Relaxed structures: TeS

The amount of Br in TeS was varied, by putting it in place of one S atom (site 1 of 3) in cells of 54, 24 and 12 atoms. In each cell the atoms and the lattice relaxed.

TeS (P1), relaxed in r2SCAN+D3(BJ) (our DFT code):
6
Lattice="4.2878 0.0348 -0.0006 1.9963 3.9211 -0.022 0.1691 0.1046 10.3069" pbc="T T T"
S 2.758 0.771 1.709
Te 4.702 2.907 3.423
Te 2.132 3.966 5.361
S 2.829 0.869 7.139
S 4.92 3.289 8.54
Te 2.202 4.008 10.268

TeS (P1), relaxed in rVV10 (our DFT code):
6
Lattice="4.2618 0.0519 -0.0066 2.0003 3.8744 -0.0166 0.1539 0.1268 10.5638" pbc="T T T"
S 2.714 0.813 1.739
Te 4.661 2.84 3.51
Te 2.179 3.91 5.501
S 2.785 0.91 7.313
S 4.867 3.271 8.761
Te 0.232 0.132 10.547

TeS (P1), relaxed in LDA (Quantum ESPRESSO) (doubtful: it relaxed to a cell whose proportions differ from the given one's by over 8%):
6
Lattice="3.9622 0.0701 -0.0146 1.8795 3.618 -0.0223 0.1233 0.115 10.4964" pbc="T T T"
S 2.456 0.801 1.712
Te 4.289 2.578 3.477
Te 2.119 3.621 5.459
S 2.517 0.924 7.265
S 4.471 3.058 8.705
Te 0.347 0.15 10.476

TeS (P1), relaxed in r2SCAN+D3(BJ)-ATM (our DFT code):
6
Lattice="4.3093 0.0323 -0.0002 2.0038 3.9474 -0.0218 0.1708 0.1052 10.2979" pbc="T T T"
S 2.775 0.77 1.708
Te 4.728 2.933 3.42
Te 2.134 3.995 5.355
S 2.847 0.866 7.133
S 4.945 3.311 8.532
Te 2.204 4.033 10.26

TeS (P1), relaxed in HSE06+D3(BJ) (our DFT code):
6
Lattice="4.1747 0.0509 -0.0101 1.9597 3.7705 -0.0298 0.1423 0.0914 10.204" pbc="T T T"
S 2.666 0.774 1.682
Te 4.571 2.771 3.369
Te 2.099 3.803 5.31
S 2.731 0.871 7.057
S 4.774 3.146 8.445
Te 2.171 3.85 10.157

Br substituting for S (site 1 of 3) in TeS (P1), 3.7% Br, relaxed in r2SCAN+D3(BJ) (our DFT code):
54
Lattice="-12.8037 -0.0699 -0.0263 -6.3701 4.1068 10.2677 -0.5065 7.8552 -10.3075" pbc="T T T"
Te -2.024 6.748 -6.882
Te -6.355 6.855 -6.836
Te -10.521 6.421 -6.405
Te -13.101 7.755 -4.979
Te -6.667 3.928 -4.943
Te -2.374 3.891 -4.939
Te -4.561 7.914 -4.937
Te -8.913 7.999 -4.86
S -14.737 8.674 -3.256
S -12.489 4.577 -3.227
S -8.27 4.734 -3.206
S -3.941 4.724 -3.185
S -6.073 8.81 -3.175
S -10.566 8.737 -3.132
S -8.177 3.238 -1.781
S -3.844 3.21 -1.774
S -14.632 7.181 -1.826
S -6.132 7.286 -1.774
S -16.7 11.104 -1.842
S -8.456 11.136 -1.826
S -12.752 11.19 -1.801
S -12.317 3.154 -1.735
S -10.399 7.224 -1.735
Te -6.586 3.975 -0.058
Te -2.271 3.962 -0.058
Te -17.326 7.869 -0.054
Te -13.134 7.961 -0.053
Te -6.849 11.841 -0.129
Te -11.101 11.92 -0.051
Te -10.825 4.079 -0.03
Te -8.832 7.996 -0.014
Br -10.015 0.816 1.543
S -1.481 0.661 1.658
S -5.739 0.774 1.713
S -12.429 4.726 1.694
S -8.085 4.742 1.702
S -3.831 4.741 1.665
S -14.713 8.73 1.671
S -10.42 8.729 1.7
S -6.012 8.707 1.744
Te -12.402 2.89 3.379
Te -8.154 2.889 3.45
Te -3.836 2.95 3.385
Te -6.222 6.801 3.372
Te -14.715 6.91 3.371
Te -10.474 6.93 3.4
Te -14.923 3.99 5.263
Te -10.701 3.979 5.326
Te -6.428 4.015 5.336
Te -17.305 7.727 5.317
S -16.493 4.746 7.062
S -12.282 4.844 7.081
S -8.016 4.819 7.09
Te -14.555 4.036 10.04

Br substituting for S (site 1 of 3) in TeS (P1), 3.7% Br, relaxed in rVV10 (our DFT code):
54
Lattice="-12.7525 -0.127 0.004 -6.3504 3.9316 10.6341 -0.443 7.6015 -10.6694" pbc="T T T"
Te -6.309 6.473 -7.074
Te -2.055 6.485 -7.096
Te -10.53 6.129 -6.782
Te -10.771 3.606 -5.097
Te -6.52 3.724 -5.095
Te -2.293 3.759 -5.097
Te -13.059 7.48 -5.084
Te -4.531 7.614 -5.105
Te -8.778 7.53 -5.017
S -12.428 4.494 -3.28
S -8.158 4.547 -3.266
S -3.918 4.587 -3.283
S -14.694 8.362 -3.302
S -6.144 8.481 -3.281
S -10.449 8.36 -3.242
S -16.695 10.717 -1.881
S -8.381 10.757 -1.868
S -12.292 3.006 -1.805
S -8.047 3.039 -1.8
S -3.824 3.086 -1.806
S -14.593 6.858 -1.823
S -10.351 6.858 -1.768
S -6.081 6.967 -1.812
S -12.651 10.761 -1.844
Te -6.746 11.5 -0.116
Te -4.103 -0.015 0.032
Te -14.937 3.742 -0.036
Te -10.687 3.814 -0.028
Te -6.424 3.83 -0.026
Te -17.191 7.6 -0.04
Te -12.973 7.633 -0.04
Te -8.715 7.663 -0.014
S -1.572 0.705 1.707
S -12.321 4.528 1.743
S -3.798 4.614 1.732
S -14.595 8.397 1.735
S -6.055 8.457 1.75
Br -10.044 0.642 1.758
S -5.752 0.709 1.763
S -8.038 4.564 1.772
S -10.345 8.404 1.751
Te -12.393 2.674 3.543
Te -3.857 2.767 3.527
Te -14.631 6.537 3.524
Te -10.408 6.561 3.538
Te -6.172 6.576 3.492
Te -8.088 2.723 3.586
Te -14.808 3.767 5.485
Te -10.588 3.759 5.525
Te -6.316 3.865 5.55
S -16.442 4.612 7.318
S -12.213 4.666 7.341
S -8.003 4.677 7.341
Te -14.451 3.796 10.363

Br substituting for S (site 1 of 3) in TeS (P1), 3.7% Br, relaxed in r2SCAN+D3(BJ)-ATM (our DFT code):
54
Lattice="-12.8577 -0.0592 -0.0299 -6.3976 4.1421 10.2619 -0.5185 7.9083 -10.3019" pbc="T T T"
S -2 8.567 -8.644
Te -2.035 6.8 -6.879
Te -6.387 6.915 -6.833
Te -10.571 6.483 -6.405
Te -13.166 7.816 -4.982
Te -2.392 3.92 -4.938
Te -6.705 3.962 -4.943
Te -4.592 7.971 -4.936
Te -8.969 8.066 -4.861
S -14.801 8.737 -3.259
S -12.544 4.61 -3.228
S -8.307 4.769 -3.207
S -3.958 4.752 -3.185
S -6.101 8.867 -3.175
S -10.618 8.801 -3.133
S -3.864 3.237 -1.775
S -8.217 3.274 -1.781
S -14.697 7.245 -1.827
S -6.162 7.345 -1.774
S -16.771 11.196 -1.845
S -8.502 11.22 -1.827
S -12.816 11.279 -1.8
S -12.367 3.19 -1.734
S -10.449 7.288 -1.736
Te -6.624 4.007 -0.06
Te -2.292 3.988 -0.058
Te -17.409 7.934 -0.058
Te -13.202 8.026 -0.054
Te -6.894 11.922 -0.131
Te -11.169 12.008 -0.053
Te -10.882 4.124 -0.03
Te -8.882 8.058 -0.014
Br -10.056 0.844 1.526
S -5.759 0.779 1.713
S -12.486 4.768 1.694
S -8.118 4.779 1.701
S -3.847 4.771 1.664
S -14.78 8.797 1.669
S -10.467 8.794 1.698
S -6.037 8.764 1.744
Te -12.454 2.93 3.374
Te -8.19 2.927 3.443
Te -3.852 2.982 3.383
Te -6.247 6.86 3.371
Te -14.78 6.98 3.368
Te -10.521 6.997 3.397
Te -14.994 4.032 5.255
Te -10.757 4.019 5.321
Te -6.466 4.05 5.331
Te -17.386 7.8 5.311
S -16.559 4.784 7.056
S -12.335 4.88 7.077
S -8.049 4.851 7.086
Te -14.622 4.08 10.035

Br substituting for S (site 1 of 3) in TeS (P1), 3.7% Br, relaxed in HSE06+D3(BJ) (our DFT code):
54
Lattice="-12.4841 -0.134 0.0145 -6.2217 3.8658 10.1811 -0.4201 7.5164 -10.2231" pbc="T T T"
Te -1.937 6.416 -6.828
Te -6.152 6.465 -6.779
Te -10.226 6.058 -6.369
Te -6.442 3.714 -4.874
Te -2.256 3.716 -4.879
Te -12.711 7.371 -4.892
Te -4.387 7.53 -4.882
Te -8.607 7.577 -4.801
S -12.139 4.366 -3.17
S -8.034 4.52 -3.167
S -3.816 4.536 -3.15
S -14.332 8.255 -3.195
S -10.241 8.326 -3.106
S -5.902 8.404 -3.144
S -7.943 3.025 -1.75
S -14.221 6.758 -1.776
S -16.265 10.485 -1.779
S -12.355 10.591 -1.769
S -8.185 10.576 -1.804
S -12.018 2.94 -1.685
S -3.719 3.028 -1.744
S -10.103 6.817 -1.708
S -5.94 6.884 -1.747
Te -6.586 11.28 -0.123
Te -14.639 3.655 -0.03
Te -10.499 3.834 -0.01
Te -6.357 3.761 -0.049
Te -16.819 7.424 -0.015
Te -12.723 7.535 -0.026
Te -8.531 7.58 -0.011
Te -10.719 11.325 -0.04
Br -9.786 0.703 1.577
S -1.473 0.662 1.647
S -5.618 0.724 1.711
S -12.098 4.488 1.701
S -7.884 4.508 1.69
S -3.74 4.53 1.66
S -14.316 8.275 1.683
S -10.121 8.301 1.691
S -5.844 8.308 1.723
Te -6.05 6.42 3.343
Te -12.109 2.66 3.377
Te -7.953 2.672 3.42
Te -3.751 2.74 3.358
Te -14.331 6.461 3.366
Te -10.187 6.507 3.378
Te -14.545 3.719 5.282
Te -10.413 3.742 5.31
Te -6.244 3.779 5.304
Te -16.835 7.244 5.332
S -16.118 4.464 7.043
S -11.981 4.588 7.041
S -7.817 4.589 7.029
Te -14.185 3.747 9.983

Br substituting for S (site 1 of 3) in TeS (P1), 8.33% Br, relaxed in r2SCAN+D3(BJ) (our DFT code):
24
Lattice="8.4818 -0.1003 0.1005 -3.7927 -8.0843 -0.0505 3.9502 -0.2227 -10.2489" pbc="T T T"
Te 10.495 -4.101 -10.136
Br 2.769 -7.355 -8.815
S 7.265 -7.667 -8.553
S 4.867 -3.525 -8.423
S 8.871 -3.455 -8.424
Te 0.525 -5.241 -6.855
Te 4.752 -5.454 -6.794
Te 2.469 -1.248 -6.831
Te 6.69 -1.612 -6.387
Te 4.25 -0.183 -4.962
Te 2.187 -4.145 -4.874
Te 6.485 -4.508 -4.848
Te 8.375 -0.208 -4.764
S -1.119 -7.326 -3.227
S 2.984 -7.379 -3.113
S 4.903 -3.512 -3.143
S 0.623 -3.298 -3.119
S 2.935 -0.781 -1.815
S 0.717 -4.784 -1.679
S 6.751 -0.861 -1.686
S 5.126 -4.875 -1.608
Te 4.536 -0.069 -0.173
Te 0.038 -0.112 -0.111
Te 2.355 -4.072 0.021

Br substituting for S (site 1 of 3) in TeS (P1), 8.33% Br, relaxed in rVV10 (our DFT code):
24
Lattice="8.5621 0.0589 -0.0016 -3.9784 -7.884 0.0356 4.1117 -0.0912 -10.5377" pbc="T T T"
Te 6.467 -3.959 -10.514
Te 10.733 -3.862 -10.52
S 7.15 -7.209 -8.826
Br 2.807 -7.139 -8.785
S 9.086 -3.125 -8.765
S 4.871 -3.244 -8.723
Te 4.75 -5.172 -6.987
Te 0.456 -5.084 -6.991
Te 2.492 -1.193 -7.038
Te 6.778 -1.459 -6.687
Te 4.273 -0.055 -5.064
Te 2.263 -3.988 -5.007
Te 6.563 -4.049 -5.016
Te 8.584 -0.072 -4.991
S -1.346 -6.993 -3.262
S 2.97 -7.044 -3.199
S 4.855 -3.155 -3.234
S 0.622 -3.139 -3.194
S 6.983 -0.702 -1.78
S 2.778 -0.644 -1.845
S 0.72 -4.663 -1.739
S 5.023 -4.619 -1.736
Te 4.661 -0.033 -0.325
Te 0.186 -0.004 -0.031

Br substituting for S (site 1 of 3) in TeS (P1), 8.33% Br, relaxed in r2SCAN+D3(BJ)-ATM (our DFT code):
24
Lattice="8.5089 -0.0983 0.0975 -3.8074 -8.1413 -0.0513 3.9664 -0.2256 -10.2506" pbc="T T T"
Te 10.527 -4.131 -10.14
Br 2.787 -7.404 -8.82
S 7.29 -7.725 -8.554
S 4.886 -3.556 -8.425
S 8.903 -3.486 -8.428
Te 0.53 -5.269 -6.856
Te 4.771 -5.483 -6.797
Te 2.48 -1.251 -6.832
Te 6.715 -1.621 -6.388
Te 4.262 -0.188 -4.966
Te 6.501 -4.531 -4.852
Te 2.191 -4.174 -4.877
Te 8.396 -0.209 -4.77
S -1.116 -7.387 -3.231
S 2.993 -7.441 -3.116
S 4.923 -3.539 -3.146
S 0.631 -3.325 -3.123
S 2.949 -0.782 -1.816
S 0.717 -4.81 -1.683
S 6.772 -0.862 -1.686
S 5.144 -4.902 -1.611
Te 4.545 -0.066 -0.171
Te 0.028 -0.114 -0.11
Te 2.355 -4.102 0.02

Br substituting for S (site 1 of 3) in TeS (P1), 8.33% Br, relaxed in HSE06+D3(BJ) (our DFT code):
24
Lattice="8.2804 -0.011 0.0516 -3.7847 -7.8093 -0.011 3.9128 -0.152 -10.1476" pbc="T T T"
Te 10.303 -3.826 -10.068
Br 2.664 -7.075 -8.683
S 7.044 -7.247 -8.475
S 8.669 -3.179 -8.373
S 4.746 -3.287 -8.344
Te 0.5 -5.038 -6.79
Te 2.42 -1.175 -6.764
Te 4.606 -5.211 -6.744
Te 6.553 -1.501 -6.33
Te 4.173 -0.099 -4.893
Te 6.323 -4.292 -4.804
Te 2.139 -3.948 -4.814
Te 8.227 -0.084 -4.743
S -1.194 -7.002 -3.155
S 2.853 -7.006 -3.072
S 4.773 -3.289 -3.139
S 0.57 -3.116 -3.095
S 2.844 -0.755 -1.813
S 0.661 -4.601 -1.666
S 6.605 -0.777 -1.713
S 4.953 -4.652 -1.61
Te 4.457 -0.04 -0.198
Te 0.077 -0.118 -0.102
Te 2.287 -3.883 0.018

Br substituting for S (site 1 of 3) in TeS (P1), 16.7% Br, relaxed in r2SCAN+D3(BJ) (our DFT code):
12
Lattice="-2.2404 4.331 -0.0208 -5.8621 -4.2245 -0.0502 -3.8065 0.2287 10.4514" pbc="T T T"
Te -2.281 4.226 -0.021
Br -5.68 1.214 1.547
S -1.525 0.584 1.789
Te -3.673 3.178 3.501
Te -5.502 -1.402 3.944
Te -7.518 -0.014 5.133
Te -3.491 0.143 5.779
S -7.434 -2.978 7.09
S -5.316 0.967 7.308
S -9.385 -0.222 8.428
S -5.498 -0.577 8.676
Te -7.802 0.389 10.084

Br substituting for S (site 1 of 3) in TeS (P1), 16.7% Br, relaxed in rVV10 (our DFT code):
12
Lattice="-2.2538 4.241 -0.0335 -5.9418 -4.1596 -0.0449 -3.8417 0.1876 10.5802" pbc="T T T"
Te -8.159 0.057 -0.073
Br -5.759 1.217 1.621
S -1.513 0.649 1.817
Te -3.709 3.03 3.541
Te -5.617 -1.361 3.907
Te -7.708 -0.055 5.338
Te -3.659 0.005 5.676
S -7.412 -3.002 7.169
S -5.423 0.942 7.356
S -9.458 -0.3 8.572
S -5.53 -0.609 8.787
Te -7.786 0.328 10.238

Br substituting for S (site 1 of 3) in TeS (P1), 16.7% Br, relaxed in LDA (Quantum ESPRESSO):
12
Lattice="-2.1591 4.0798 -0.0197 -5.6164 -3.9625 -0.0633 -3.6361 0.2341 10.2806" pbc="T T T"
Br -5.51 1.151 1.605
S -1.507 0.673 1.729
Te -3.558 2.911 3.454
Te -5.35 -1.33 3.774
Te -7.28 0.025 5.272
Te -3.401 0.021 5.449
S -7.022 -2.745 6.946
S -5.219 0.987 7.117
S -9.023 -0.201 8.343
S -5.262 -0.558 8.517
Te -7.248 0.367 10.008
Te -11.254 0.358 10.161

Br substituting for S (site 1 of 3) in TeS (P1), 16.7% Br, relaxed in r2SCAN+D3(BJ)-ATM (our DFT code):
12
Lattice="-2.235 4.3461 -0.0192 -5.9069 -4.2696 -0.0362 -3.8448 0.209 10.4732" pbc="T T T"
Te -2.284 4.23 -0.02
Br -5.695 1.192 1.558
S -1.53 0.576 1.788
Te -3.682 3.192 3.504
Te -5.541 -1.446 3.972
Te -7.56 -0.05 5.139
Te -3.516 0.139 5.81
S -7.518 -3.026 7.123
S -5.348 0.944 7.331
S -9.448 -0.258 8.458
S -5.535 -0.603 8.695
Te -7.871 0.362 10.111

Br substituting for S (site 1 of 3) in TeS (P1), 16.7% Br, relaxed in HSE06+D3(BJ) (VASP):
12
Lattice="-2.2324 4.2054 -0.0196 -5.7187 -4.0388 -0.0878 -3.6872 0.2785 10.1847" pbc="T T T"
Br -5.619 1.211 1.495
S -1.508 0.607 1.745
Te -3.626 3.06 3.403
Te -5.36 -1.319 3.797
Te -7.352 0.048 4.988
Te -3.387 0.202 5.62
S -7.213 -2.782 6.899
S -5.203 1.051 7.095
S -9.166 -0.156 8.189
S -5.377 -0.49 8.432
Te -7.569 0.451 9.83
Te -5.931 4.399 10.148
